Relaxed structures from a DFT study of Ga on Mo's site at the 1/2⟨111⟩ edge dislocation in Mo (Im-3m)

They can include metastable forms and reference structures, such as a clean host or a free molecule. Learned potentials proposed many of the starting structures, and made any amorphous part.

The defect in the dipole's cell (GaMo608), relaxed in PBEsol with the first 427 atoms held:
609
Lattice="39.4671 0 0 0.48 30.9928 -2.5555 0 0 7.6665" pbc="T T T"
Mo 0.737 15.525 -1.279
Mo 3.352 15.666 -1.283
Mo 16.553 15.688 -1.271
Mo 5.978 15.79 -1.285
Mo 13.926 15.808 -1.269
Mo 8.623 15.868 -1.281
Mo 11.278 15.875 -1.274
Mo 29.684 19.533 -1.282
Mo 27.104 19.623 -1.289
Mo 32.266 19.604 -1.273
Mo 24.531 19.795 -1.278
Mo 34.839 19.768 -1.281
Mo 37.435 19.928 -1.289
Mo 21.933 19.953 -1.27
Mo 0.596 20.058 -1.292
Mo 19.305 20.083 -1.265
Mo 3.249 20.169 -1.292
Mo 16.651 20.191 -1.264
Mo 5.921 20.255 -1.288
Mo 8.605 20.305 -1.281
Mo 11.294 20.31 -1.274
Mo 13.979 20.27 -1.267
Mo 27.971 24.166 -1.327
Mo 25.057 24.304 -1.307
Mo 22.265 24.427 -1.293
Mo 37.087 24.398 -1.264
Mo 19.516 24.539 -1.283
Mo 39.84 24.508 -1.276
Mo 3.116 24.606 -1.279
Mo 16.776 24.633 -1.279
Mo 5.853 24.684 -1.278
Mo 8.585 24.732 -1.278
Mo 11.314 24.739 -1.277
Mo 14.043 24.704 -1.277
Mo 28.253 28.445 -1.284
Mo 31.094 28.434 -1.273
Mo 33.944 28.545 -1.273
Mo 25.401 28.574 -1.285
Mo 22.545 28.731 -1.287
Mo 36.798 28.696 -1.271
Mo 39.632 28.833 -1.274
Mo 19.711 28.874 -1.284
Mo 2.982 28.958 -1.275
Mo 16.897 29.002 -1.282
Mo 5.782 29.067 -1.276
Mo 8.563 29.141 -1.276
Mo 14.105 29.103 -1.283
Mo 11.332 29.156 -1.281
Mo 31.349 24.154 -1.236
Mo 34.287 24.279 -1.249
Mo 7.921 9.15 -0.061
Mo 0.536 0.027 -0.001
Mo 17.433 0.123 -0.001
Mo 3.369 0.162 -0.002
Mo 6.193 0.287 -0.003
Mo 14.602 0.259 -0.001
Mo 8.998 0.365 -0.001
Mo 11.792 0.355 -0.001
Mo 37.024 4.211 -0.005
Mo 0.342 4.321 -0.009
Mo 3.151 4.448 -0.015
Mo 6.005 4.602 -0.018
Mo 14.806 4.567 0.015
Mo 11.882 4.737 0
Mo 8.942 4.756 -0.001
Mo 36.887 8.604 0.007
Mo 39.581 8.703 0.005
Mo 2.783 8.817 0
Mo 5.402 8.957 -0.021
Mo 10.372 9.237 0.008
Mo 36.768 13.08 0.011
Mo 39.395 13.207 0.009
Mo 2.541 13.349 0.006
Mo 5.145 13.5 0.004
Mo 7.76 13.626 0.002
Mo 13.021 13.609 -0.001
Mo 10.391 13.67 0
Mo 34.056 17.456 -0.006
Mo 36.662 17.604 -0.008
Mo 39.271 17.75 -0.011
Mo 2.426 17.883 -0.013
Mo 18.353 17.864 0.012
Mo 5.066 17.995 -0.012
Mo 15.719 17.981 0.014
Mo 7.724 18.072 -0.007
Mo 10.396 18.096 0.002
Mo 13.065 18.064 0.01
Mo 28.889 21.777 -0.039
Mo 31.322 21.8 0.047
Mo 26.404 21.953 -0.046
Mo 33.816 21.99 0.031
Mo 23.836 22.123 -0.01
Mo 36.407 22.143 0.001
Mo 21.19 22.253 0.002
Mo 39.064 22.264 -0.007
Mo 2.286 22.367 -0.008
Mo 15.813 22.448 0.007
Mo 18.508 22.36 0.006
Mo 4.986 22.452 -0.007
Mo 7.693 22.509 -0.004
Mo 10.401 22.529 0.001
Mo 13.109 22.507 0.004
Mo 30.154 26.221 -0.002
Mo 27.205 26.314 -0.014
Mo 33.105 26.345 0.016
Mo 24.314 26.489 -0.017
Mo 35.979 26.508 0.014
Mo 21.483 26.634 -0.013
Mo 38.8 26.642 0.008
Mo 2.124 26.756 0.004
Mo 18.688 26.756 -0.007
Mo 4.898 26.854 0.002
Mo 7.657 26.924 0.001
Mo 10.407 26.95 0
Mo 13.156 26.926 -0.003
Mo 15.914 26.857 -0.004
Mo 32.944 30.681 0
Mo 35.763 30.797 -0.001
Mo 38.594 30.931 -0.001
Mo 12.836 9.119 0.058
Mo 4.847 6.682 1.25
Mo 7.726 6.818 1.226
Mo 26.007 24.257 1.242
Mo 36.157 2.006 1.274
Mo 38.969 2.127 1.272
Mo 2.33 2.26 1.269
Mo 5.179 2.408 1.269
Mo 8.033 2.543 1.271
Mo 13.721 2.477 1.281
Mo 10.875 2.571 1.279
Mo 36.044 6.367 1.277
Mo 38.785 6.46 1.275
Mo 2.066 6.567 1.267
Mo 14.068 6.742 1.31
Mo 11.056 6.852 1.3
Mo 35.934 10.801 1.29
Mo 38.594 10.906 1.29
Mo 1.764 11.03 1.288
Mo 4.369 11.178 1.281
Mo 6.945 11.353 1.271
Mo 12.107 11.42 1.286
Mo 9.524 11.462 1.274
Mo 35.846 15.293 1.283
Mo 38.463 15.43 1.279
Mo 1.608 15.573 1.275
Mo 4.225 15.71 1.271
Mo 6.857 15.822 1.271
Mo 14.804 15.772 1.287
Mo 9.509 15.879 1.276
Mo 12.163 15.86 1.284
Mo 30.546 19.54 1.279
Mo 27.963 19.579 1.267
Mo 25.39 19.734 1.272
Mo 33.125 19.651 1.282
Mo 35.701 19.825 1.271
Mo 22.803 19.905 1.283
Mo 20.184 20.042 1.288
Mo 38.308 19.973 1.265
Mo 1.477 20.097 1.264
Mo 4.138 20.201 1.263
Mo 14.872 20.248 1.29
Mo 17.538 20.157 1.291
Mo 6.814 20.276 1.27
Mo 9.502 20.311 1.276
Mo 12.19 20.302 1.284
Mo 29.027 24.149 1.255
Mo 32.351 24.185 1.327
Mo 35.228 24.321 1.302
Mo 23.188 24.387 1.257
Mo 38.007 24.436 1.286
Mo 1.288 24.542 1.279
Mo 20.43 24.503 1.27
Mo 4.029 24.635 1.277
Mo 17.689 24.604 1.276
Mo 6.765 24.704 1.276
Mo 9.495 24.739 1.278
Mo 12.223 24.732 1.278
Mo 14.953 24.684 1.278
Mo 29.2 28.429 1.274
Mo 26.354 28.522 1.272
Mo 32.042 28.46 1.282
Mo 34.896 28.595 1.284
Mo 23.495 28.68 1.269
Mo 37.745 28.743 1.284
Mo 20.653 28.828 1.27
Mo 1.106 28.876 1.282
Mo 3.917 28.997 1.28
Mo 17.833 28.961 1.272
Mo 6.712 29.097 1.28
Mo 12.255 29.145 1.275
Mo 15.033 29.074 1.272
Mo 9.486 29.154 1.278
Mo 37.95 4.246 2.55
Mo 1.275 4.361 2.545
Mo 4.096 4.495 2.539
Mo 6.971 4.659 2.537
Mo 6.254 9.014 2.521
Mo 8.748 9.203 2.507
Mo 34.926 17.504 2.549
Mo 37.531 17.654 2.547
Mo 0.676 17.796 2.544
Mo 3.303 17.923 2.542
Mo 5.95 18.025 2.544
Mo 29.695 21.763 2.547
Mo 27.233 21.879 2.495
Mo 24.703 22.072 2.538
Mo 0.491 22.3 2.548
Mo 3.185 22.398 2.547
Mo 5.887 22.475 2.549
Mo 25.269 26.432 2.539
Mo 22.421 26.589 2.541
Mo 19.617 26.718 2.547
Mo 1.48 0.072 2.554
Mo 4.312 0.206 2.554
Mo 15.544 0.216 2.554
Mo 7.13 0.321 2.553
Mo 12.727 0.331 2.556
Mo 9.93 0.373 2.554
Mo 35.176 4.148 2.552
Mo 12.871 4.684 2.567
Mo 9.923 4.78 2.555
Mo 37.787 8.635 2.562
Mo 1.008 8.739 2.56
Mo 3.665 8.86 2.552
Mo 13.665 9.045 2.599
Mo 11.18 9.222 2.593
Mo 37.646 13.12 2.566
Mo 0.801 13.253 2.564
Mo 3.409 13.399 2.561
Mo 6.015 13.547 2.559
Mo 13.892 13.569 2.553
Mo 8.635 13.652 2.557
Mo 11.269 13.661 2.556
Mo 32.312 17.377 2.552
Mo 19.227 17.82 2.566
Mo 16.6 17.945 2.569
Mo 13.952 18.041 2.567
Mo 8.614 18.086 2.55
Mo 11.287 18.092 2.56
Mo 32.148 21.854 2.614
Mo 34.668 22.046 2.574
Mo 22.076 22.214 2.556
Mo 37.289 22.186 2.553
Mo 19.405 22.326 2.561
Mo 16.712 22.421 2.562
Mo 8.596 22.52 2.553
Mo 11.304 22.526 2.557
Mo 14.012 22.491 2.56
Mo 31.135 26.246 2.554
Mo 28.195 26.261 2.554
Mo 34.071 26.401 2.572
Mo 36.924 26.555 2.568
Mo 39.732 26.682 2.562
Mo 3.05 26.791 2.558
Mo 16.837 26.826 2.55
Mo 5.819 26.882 2.557
Mo 8.574 26.938 2.556
Mo 11.323 26.948 2.554
Mo 14.074 26.907 2.552
Mo 33.881 30.716 2.556
Mo 36.706 30.841 2.555
Mo 39.539 30.976 2.555
Mo 34.292 1.935 3.829
Mo 37.092 2.045 3.829
Mo 0.443 2.17 3.827
Mo 3.277 2.308 3.824
Mo 14.674 2.425 3.839
Mo 6.132 2.458 3.825
Mo 8.98 2.568 3.826
Mo 11.822 2.555 3.837
Mo 36.957 6.397 3.832
Mo 0.233 6.494 3.828
Mo 2.987 6.605 3.816
Mo 5.788 6.724 3.801
Mo 8.73 6.847 3.791
Mo 36.823 10.834 3.845
Mo 39.476 10.945 3.845
Mo 2.636 11.076 3.842
Mo 5.231 11.236 3.833
Mo 7.805 11.399 3.826
Mo 12.967 11.376 3.841
Mo 10.387 11.468 3.835
Mo 34.094 15.213 3.839
Mo 36.719 15.337 3.837
Mo 39.334 15.478 3.833
Mo 2.48 15.62 3.828
Mo 15.679 15.732 3.841
Mo 5.101 15.752 3.825
Mo 7.739 15.848 3.828
Mo 13.045 15.837 3.841
Mo 10.394 15.881 3.835
Mo 28.822 19.548 3.825
Mo 31.406 19.565 3.838
Mo 26.245 19.673 3.825
Mo 33.982 19.707 3.835
Mo 23.668 19.852 3.836
Mo 36.566 19.879 3.825
Mo 21.06 19.999 3.843
Mo 39.184 20.016 3.82
Mo 2.362 20.134 3.819
Mo 18.423 20.121 3.846
Mo 5.028 20.23 3.821
Mo 15.762 20.221 3.846
Mo 7.709 20.293 3.827
Mo 10.398 20.313 3.834
Mo 13.085 20.288 3.841
Mo 30.25 24.149 3.846
Mo 26.979 24.205 3.786
Mo 24.119 24.346 3.808
Mo 21.346 24.466 3.824
Mo 38.925 24.473 3.838
Mo 2.202 24.575 3.833
Mo 18.602 24.572 3.83
Mo 4.942 24.661 3.832
Mo 7.675 24.72 3.832
Mo 10.405 24.741 3.833
Mo 13.133 24.72 3.833
Mo 15.864 24.66 3.832
Mo 30.148 28.426 3.835
Mo 27.305 28.478 3.828
Mo 32.991 28.498 3.837
Mo 24.448 28.627 3.825
Mo 35.848 28.646 3.84
Mo 21.598 28.781 3.825
Mo 38.689 28.789 3.839
Mo 2.045 28.918 3.836
Mo 18.771 28.919 3.827
Mo 4.851 29.034 3.835
Mo 15.964 29.04 3.828
Mo 7.638 29.122 3.835
Mo 13.179 29.128 3.829
Mo 10.409 29.159 3.832
Mo 12.106 6.833 3.881
Mo 33.33 24.232 3.87
Mo 36.161 24.359 3.853
Mo 2.425 0.117 5.11
Mo 5.254 0.248 5.109
Mo 16.488 0.17 5.109
Mo 8.065 0.348 5.109
Mo 13.663 0.298 5.111
Mo 10.86 0.369 5.109
Mo 36.099 4.179 5.106
Mo 38.878 4.283 5.103
Mo 2.211 4.403 5.099
Mo 5.047 4.546 5.093
Mo 13.843 4.626 5.127
Mo 7.948 4.712 5.099
Mo 10.895 4.772 5.108
Mo 38.685 8.668 5.117
Mo 1.898 8.776 5.114
Mo 4.54 8.907 5.101
Mo 7.095 9.082 5.061
Mo 9.574 9.234 5.087
Mo 35.888 13.042 5.121
Mo 38.521 13.163 5.121
Mo 1.672 13.3 5.119
Mo 4.277 13.45 5.115
Mo 14.762 13.523 5.107
Mo 6.886 13.59 5.114
Mo 12.146 13.64 5.111
Mo 9.513 13.667 5.112
Mo 33.185 17.413 5.106
Mo 35.794 17.554 5.105
Mo 38.4 17.703 5.101
Mo 1.55 17.84 5.099
Mo 17.478 17.906 5.124
Mo 4.184 17.96 5.098
Mo 14.837 18.013 5.123
Mo 6.836 18.051 5.101
Mo 9.504 18.094 5.109
Mo 12.177 18.081 5.118
Mo 28.059 21.819 5.053
Mo 30.495 21.768 5.135
Mo 25.558 22.018 5.081
Mo 35.532 22.096 5.119
Mo 22.958 22.17 5.108
Mo 38.174 22.226 5.106
Mo 1.388 22.334 5.103
Mo 20.299 22.291 5.116
Mo 4.085 22.426 5.103
Mo 17.611 22.392 5.118
Mo 6.79 22.494 5.105
Mo 9.499 22.527 5.11
Mo 12.207 22.519 5.113
Mo 14.913 22.471 5.117
Mo 29.181 26.228 5.112
Mo 32.129 26.291 5.121
Mo 26.233 26.372 5.093
Mo 23.365 26.541 5.095
Mo 35.029 26.457 5.126
Mo 37.864 26.6 5.121
Mo 1.196 26.72 5.116
Mo 20.548 26.677 5.101
Mo 3.974 26.824 5.113
Mo 17.761 26.792 5.105
Mo 6.739 26.905 5.112
Mo 9.491 26.947 5.111
Mo 12.239 26.94 5.108
Mo 14.993 26.884 5.107
Mo 32.009 30.654 5.112
Mo 34.821 30.755 5.111
Mo 37.65 30.886 5.111
Mo 12.011 9.179 5.168
Mo 32.975 21.922 5.159
Mo 6.746 6.771 6.35
Mo 35.223 1.969 6.385
Mo 38.03 2.085 6.383
Mo 1.385 2.214 6.382
Mo 4.227 2.357 6.38
Mo 15.628 2.372 6.396
Mo 7.084 2.505 6.384
Mo 12.77 2.521 6.391
Mo 9.927 2.575 6.386
Mo 37.871 6.428 6.387
Mo 1.149 6.53 6.381
Mo 3.913 6.644 6.367
Mo 13.098 6.794 6.433
Mo 9.837 6.851 6.375
Mo 37.71 10.868 6.401
Mo 0.888 10.987 6.401
Mo 3.505 11.125 6.396
Mo 6.089 11.297 6.385
Mo 13.826 11.325 6.396
Mo 8.665 11.438 6.381
Mo 11.248 11.452 6.396
Mo 34.971 15.251 6.394
Mo 37.592 15.383 6.391
Mo 19.166 15.548 -1.275
Mo 26.003 4.092 0.007
Mo 28.74 4.063 -0.002
Mo 31.499 4.063 -0.001
Mo 34.253 4.121 -0.004
Mo 23.239 4.175 0.005
Mo 20.462 4.283 0.007
Mo 17.656 4.411 0.012
Mo 26.075 8.507 0.022
Mo 28.763 8.475 0.012
Mo 31.474 8.481 0
Mo 34.184 8.527 0.007
Mo 23.384 8.579 -0.04
Mo 20.671 8.673 -0.005
Mo 18 8.784 -0.006
Mo 15.366 8.925 0.017
Mo 28.775 12.897 -0.009
Mo 31.457 12.916 0.005
Mo 26.122 12.958 -0.01
Mo 34.12 12.976 0.009
Mo 23.473 13.052 -0.016
Mo 20.847 13.176 -0.012
Mo 18.234 13.319 -0.009
Mo 15.631 13.474 -0.004
Mo 28.802 17.338 -0.002
Mo 31.436 17.35 -0.004
Mo 26.178 17.432 -0.001
Mo 23.573 17.575 0.003
Mo 20.968 17.729 0.007
Mo 30.147 30.626 -0.001
Mo 27.348 30.669 -0.003
Mo 24.532 30.781 0.001
Mo 21.698 30.925 -0.002
Mo 30.587 1.849 1.275
Mo 25.041 1.931 1.282
Mo 27.822 1.851 1.277
Mo 33.363 1.905 1.274
Mo 22.239 2.035 1.285
Mo 19.424 2.172 1.285
Mo 16.58 2.319 1.285
Mo 25.121 6.313 1.279
Mo 27.853 6.268 1.277
Mo 30.576 6.263 1.277
Mo 33.308 6.298 1.277
Mo 22.384 6.397 1.28
Mo 19.647 6.497 1.284
Mo 16.888 6.612 1.295
Mo 27.883 10.7 1.269
Mo 30.569 10.689 1.277
Mo 33.257 10.725 1.285
Mo 22.532 10.844 1.263
Mo 25.2 10.757 1.264
Mo 19.889 10.955 1.265
Mo 17.269 11.093 1.269
Mo 14.682 11.264 1.281
Mo 27.912 15.144 1.268
Mo 30.563 15.121 1.276
Mo 25.268 15.221 1.267
Mo 33.215 15.181 1.283
Mo 22.645 15.36 1.272
Mo 20.036 15.497 1.278
Mo 17.425 15.642 1.284
Mo 21.571 8.64 2.533
Mo 24.247 8.554 2.522
Mo 27.006 12.934 2.544
Mo 24.349 13.019 2.537
Mo 21.727 13.123 2.544
Mo 19.103 13.271 2.545
Mo 18.379 0.075 2.554
Mo 24.158 4.144 2.557
Mo 26.917 4.076 2.557
Mo 29.664 4.052 2.555
Mo 32.415 4.078 2.553
Mo 21.401 4.254 2.564
Mo 18.593 4.364 2.565
Mo 15.764 4.511 2.571
Mo 26.941 8.495 2.582
Mo 29.669 8.472 2.552
Mo 32.376 8.492 2.562
Mo 35.09 8.55 2.56
Mo 18.886 8.746 2.551
Mo 16.237 8.875 2.561
Mo 29.674 12.903 2.553
Mo 32.346 12.929 2.562
Mo 35.006 13.008 2.566
Mo 16.499 13.421 2.551
Mo 29.682 17.333 2.553
Mo 27.051 17.389 2.554
Mo 24.441 17.527 2.558
Mo 21.839 17.677 2.561
Mo 28.282 30.645 2.554
Mo 31.074 30.638 2.556
Mo 25.473 30.741 2.554
Mo 22.642 30.876 2.556
Mo 28.739 1.848 3.833
Mo 25.97 1.899 3.836
Mo 31.511 1.86 3.829
Mo 23.177 1.998 3.838
Mo 20.363 2.126 3.84
Mo 17.531 2.268 3.84
Mo 26.043 6.271 3.82
Mo 28.761 6.262 3.83
Mo 31.485 6.271 3.835
Mo 34.22 6.317 3.833
Mo 23.322 6.394 3.848
Mo 20.558 6.458 3.832
Mo 17.814 6.575 3.847
Mo 28.779 10.691 3.826
Mo 31.464 10.695 3.838
Mo 34.151 10.747 3.842
Mo 23.437 10.786 3.829
Mo 26.101 10.753 3.805
Mo 20.767 10.92 3.816
Mo 18.14 11.042 3.824
Mo 15.539 11.204 3.83
Mo 28.791 15.122 3.827
Mo 31.449 15.134 3.834
Mo 26.145 15.189 3.822
Mo 23.518 15.31 3.824
Mo 20.904 15.452 3.831
Mo 18.296 15.594 3.837
Mo 15.015 6.693 3.859
Mo 19.326 0.029 5.109
Mo 25.082 4.111 5.115
Mo 27.837 4.06 5.116
Mo 30.58 4.055 5.11
Mo 33.335 4.098 5.108
Mo 22.313 4.209 5.113
Mo 19.53 4.324 5.119
Mo 16.711 4.459 5.125
Ga 25.163 8.527 5.106
Mo 27.899 8.482 5.115
Mo 30.571 8.473 5.114
Mo 33.288 8.508 5.115
Mo 22.431 8.611 5.095
Mo 35.985 8.576 5.118
Mo 19.777 8.707 5.101
Mo 17.109 8.828 5.112
Mo 14.515 8.981 5.137
Mo 27.895 12.92 5.104
Mo 30.565 12.905 5.112
Mo 25.234 12.991 5.096
Mo 33.235 12.95 5.119
Mo 22.592 13.097 5.094
Mo 19.974 13.222 5.099
Mo 17.365 13.37 5.104
Mo 30.557 17.333 5.109
Mo 27.925 17.359 5.109
Mo 25.309 17.474 5.112
Mo 22.706 17.627 5.116
Mo 20.1 17.772 5.12
Mo 29.213 30.633 5.112
Mo 26.411 30.699 5.108
Mo 23.587 30.829 5.112
Mo 20.749 30.97 5.11
Mo 29.666 1.842 6.387
Mo 26.896 1.873 6.392
Mo 32.435 1.88 6.385
Mo 24.111 1.963 6.393
Mo 21.307 2.084 6.394
Mo 18.477 2.218 6.396
Mo 24.2 6.316 6.405
Mo 26.922 6.304 6.376
Mo 29.671 6.257 6.393
Mo 32.395 6.283 6.387
Mo 35.134 6.34 6.389
Mo 21.472 6.428 6.393
Mo 18.732 6.535 6.395
Mo 15.956 6.652 6.412
Mo 26.965 10.685 6.366
Mo 29.673 10.691 6.391
Mo 32.36 10.706 6.392
Mo 24.3 10.804 6.387
Mo 35.045 10.774 6.401
Mo 21.648 10.878 6.376
Mo 19.014 10.997 6.374
Mo 16.403 11.146 6.384
Mo 29.679 15.119 6.384
Mo 27.027 15.161 6.379
Mo 32.332 15.153 6.392
Mo 24.392 15.265 6.379
Mo 21.777 15.399 6.385

The defect in the perfect supercell (GaMo215), relaxed in PBEsol with the first 40 atoms held:
216
Lattice="21.6841 0 0 10.8421 19.9182 3.8332 0 0 7.6665" pbc="T T T"
Mo 13.553 0 0
Mo 14.456 0 2.556
Mo 14.456 8.853 2.556
Mo 9.035 13.279 2.556
Mo 11.746 13.279 2.556
Mo 14.456 13.279 2.556
Mo 17.167 13.279 2.556
Mo 13.553 2.213 3.833
Mo 13.553 6.639 3.833
Mo 13.553 11.066 3.833
Mo 21.684 15.492 3.833
Mo 24.395 15.492 3.833
Mo 27.105 15.492 3.833
Mo 12.649 0 5.111
Mo 12.649 8.853 5.111
Mo 9.939 13.279 5.111
Mo 12.649 13.279 5.111
Mo 15.36 13.279 5.111
Mo 18.07 13.279 5.111
Mo 23.491 17.705 5.111
Mo 26.202 17.705 5.111
Mo 11.746 11.066 6.389
Mo 14.456 11.066 6.389
Mo 19.877 15.492 6.389
Mo 22.588 15.492 6.389
Mo 25.298 15.492 6.389
Mo 28.009 15.492 6.389
Mo 13.553 8.853 7.667
Mo 10.842 13.279 7.667
Mo 13.553 13.279 7.667
Mo 16.263 13.279 7.667
Mo 24.395 17.705 7.667
Mo 12.649 11.066 8.944
Mo 15.36 11.066 8.944
Mo 20.781 15.492 8.944
Mo 23.491 15.492 8.944
Mo 26.202 15.492 8.944
Mo 28.912 15.492 8.944
Mo 22.588 17.705 10.222
Mo 25.298 17.705 10.222
Mo 5.422 -0.001 0.005
Mo 8.13 0.001 0.001
Mo 10.842 0 0.001
Mo 16.264 0.001 0
Mo 18.976 0.001 0
Mo 1.797 2.187 1.296
Mo 4.496 2.241 1.266
Mo 7.23 2.208 1.285
Mo 9.936 2.216 1.277
Mo 12.651 2.212 1.279
Mo 15.359 2.213 1.278
Mo 18.073 2.215 1.275
Mo 20.779 2.213 1.281
Mo 7.23 6.641 1.284
Mo 9.936 6.637 1.277
Mo 12.651 6.641 1.279
Mo 15.359 6.64 1.278
Mo 20.779 6.639 1.28
Mo 23.482 6.662 1.293
Mo 22.609 4.426 2.524
Mo 0.904 0.001 2.556
Mo 3.619 -0.001 2.561
Mo 6.314 0.011 2.555
Mo 9.035 -0.002 2.559
Mo 11.744 0.001 2.554
Mo 17.167 0 2.556
Mo 19.88 0.001 2.556
Mo 3.627 4.425 2.586
Mo 6.318 4.428 2.57
Mo 9.032 4.425 2.556
Mo 11.745 4.426 2.557
Mo 14.455 4.426 2.556
Mo 17.171 4.427 2.552
Mo 19.879 4.427 2.558
Mo 6.315 8.842 2.553
Mo 9.034 8.853 2.558
Mo 11.745 8.852 2.555
Mo 17.168 8.853 2.556
Mo 19.88 8.853 2.554
Mo 22.588 8.851 2.555
Mo 25.301 8.854 2.559
Mo 22.587 13.278 2.556
Mo 28.008 13.277 2.556
Mo 2.71 2.208 3.836
Mo 5.424 2.211 3.835
Mo 8.13 2.214 3.833
Mo 10.842 2.214 3.834
Mo 16.264 2.214 3.833
Mo 18.976 2.214 3.834
Mo 21.682 2.212 3.835
Mo 5.424 6.64 3.833
Mo 8.13 6.639 3.833
Mo 10.841 6.639 3.834
Mo 16.263 6.639 3.833
Mo 18.976 6.639 3.834
Mo 21.681 6.642 3.833
Mo 24.396 6.645 3.833
Mo 8.13 11.065 3.832
Mo 10.842 11.065 3.834
Mo 16.263 11.065 3.833
Mo 18.975 11.065 3.834
Mo 21.682 11.071 3.837
Mo 24.394 11.06 3.833
Mo 27.106 11.069 3.831
Mo 10.843 15.492 3.834
Mo 13.554 15.493 3.834
Mo 16.263 15.492 3.834
Mo 18.973 15.493 3.835
Mo 29.817 15.493 3.833
Mo 13.553 19.914 3.835
Mo 1.805 0 5.109
Mo 4.518 0.002 5.112
Mo 7.225 0 5.113
Mo 9.938 0 5.111
Mo 15.361 0.001 5.112
Mo 18.071 0 5.11
Mo 20.791 0.011 5.114
Mo 4.496 4.427 5.144
Mo 7.227 4.425 5.11
Mo 9.934 4.426 5.115
Mo 12.65 4.426 5.111
Mo 15.36 4.426 5.11
Mo 18.074 4.428 5.112
Mo 20.787 4.425 5.098
Mo 23.478 4.428 5.082
Mo 20.791 8.842 5.112
Mo 7.226 8.851 5.112
Mo 9.939 8.853 5.112
Mo 15.362 8.851 5.112
Mo 18.071 8.854 5.108
Mo 23.486 8.854 5.106
Mo 26.202 8.852 5.112
Mo 7.229 13.28 5.111
Mo 20.781 13.277 5.111
Mo 23.493 13.282 5.111
Mo 26.201 13.278 5.11
Mo 9.941 17.707 5.113
Mo 12.65 17.709 5.113
Mo 15.361 17.706 5.11
Mo 18.072 17.706 5.11
Mo 20.78 17.704 5.111
Mo 28.912 17.705 5.112
Mo 3.623 2.191 6.375
Mo 6.327 2.213 6.387
Mo 9.033 2.214 6.391
Mo 11.747 2.212 6.389
Mo 14.454 2.212 6.388
Mo 17.169 2.216 6.39
Mo 19.876 2.212 6.384
Mo 22.609 2.238 6.404
Mo 6.327 6.64 6.387
Mo 9.033 6.638 6.392
Mo 11.747 6.64 6.388
Mo 14.454 6.641 6.388
Mo 17.17 6.637 6.39
Mo 19.876 6.645 6.383
Mo 22.61 6.612 6.401
Mo 25.309 6.666 6.373
Mo 6.322 11.064 6.387
Mo 9.035 11.066 6.388
Mo 17.168 11.067 6.389
Mo 19.875 11.065 6.39
Mo 22.587 11.065 6.39
Mo 25.298 11.062 6.388
Mo 9.034 15.491 6.389
Mo 11.746 15.493 6.39
Mo 14.454 15.489 6.389
Mo 17.166 15.494 6.389
Mo -0.002 -0.001 7.664
Ga 2.711 4.426 7.667
Mo 5.454 4.426 7.674
Mo 8.129 4.426 7.671
Mo 10.847 4.426 7.668
Mo 13.553 4.426 7.667
Mo 16.259 4.427 7.665
Mo 18.977 4.427 7.663
Mo 21.651 4.427 7.66
Mo 5.423 8.854 7.67
Mo 8.129 8.852 7.667
Mo 10.842 8.852 7.667
Mo 16.264 8.852 7.666
Mo 18.976 8.851 7.666
Mo 21.684 8.854 7.662
Mo 24.394 8.857 7.666
Mo 8.131 13.278 7.667
Mo 18.974 13.278 7.665
Mo 21.684 13.279 7.666
Mo 24.394 13.278 7.666
Mo 27.105 13.279 7.666
Mo 10.841 17.702 7.67
Mo 13.553 17.711 7.667
Mo 16.265 17.7 7.664
Mo 18.972 17.706 7.666
Mo 21.685 17.706 7.667
Mo 27.106 17.706 7.666
Mo 29.817 17.706 7.668
Mo 4.496 6.614 8.931
Mo 18.073 6.639 8.943
Mo 7.229 11.066 8.944
Mo 9.939 11.065 8.945
Mo 18.07 11.066 8.945
Mo 20.783 11.063 8.946
Mo 23.491 11.063 8.945
Mo 26.202 11.066 8.944
Mo 9.939 15.494 8.944
Mo 12.65 15.49 8.947
Mo 15.36 15.493 8.944
Mo 18.071 15.49 8.946
Mo 19.876 13.281 10.221
Mo 25.297 13.281 10.22
Mo 11.746 17.706 10.224
Mo 14.457 17.708 10.222
Mo 17.165 17.708 10.221
Mo 19.877 17.705 10.221
Mo 28.009 17.706 10.222
Mo 30.718 17.705 10.223
